Relaxed surfaces of CaSO4 (I41/amd)

Miller indices refer to the conventional cell with roughly a = 7.0 Å, c = 6.2 Å. A slab's termination, or an adsorbate's site, needn't be the most stable one. Unless it was free, the lattice is the bulk crystal's, which may come from another functional.

A (110) slab (6 Ca, 24 O and 6 S atoms), relaxed in r2SCAN:
36
Lattice="5.8029 0 0 -2.6388 5.1682 0 0 0 29.0632" pbc="T T F"
O 3.976 2.657 7.463
O -2.132 5.096 7.463
S -1.979 3.876 8.268
Ca 2.242 1.292 8.442
O 2.615 3.617 9.127
O -0.77 4.135 9.127
O 3.958 0.985 10.004
O 0.525 1.6 10.004
S -0.66 1.292 10.837
Ca 0.922 3.876 10.803
O 5.377 0.093 11.668
O -0.894 2.491 11.668
O 2.483 0.095 12.453
O 2.001 2.49 12.453
S 2.242 1.292 13.289
Ca -1.979 3.876 13.299
O 1.063 0.973 14.125
O 3.421 1.611 14.125
O -0.257 3.557 14.938
O 2.101 4.195 14.938
Ca -0.66 1.292 15.764
S 0.922 3.876 15.774
O 1.163 2.679 16.61
O 0.681 5.074 16.61
O 4.058 2.677 17.395
O -2.213 5.075 17.395
S -1.979 3.876 18.226
Ca 2.242 1.292 18.26
O 2.639 3.569 19.059
O -0.794 4.184 19.059
O 3.934 1.033 19.936
O 0.549 1.551 19.936
Ca 0.922 3.876 20.621
S -0.66 1.292 20.795
O 5.296 0.073 21.6
O -0.812 2.512 21.6
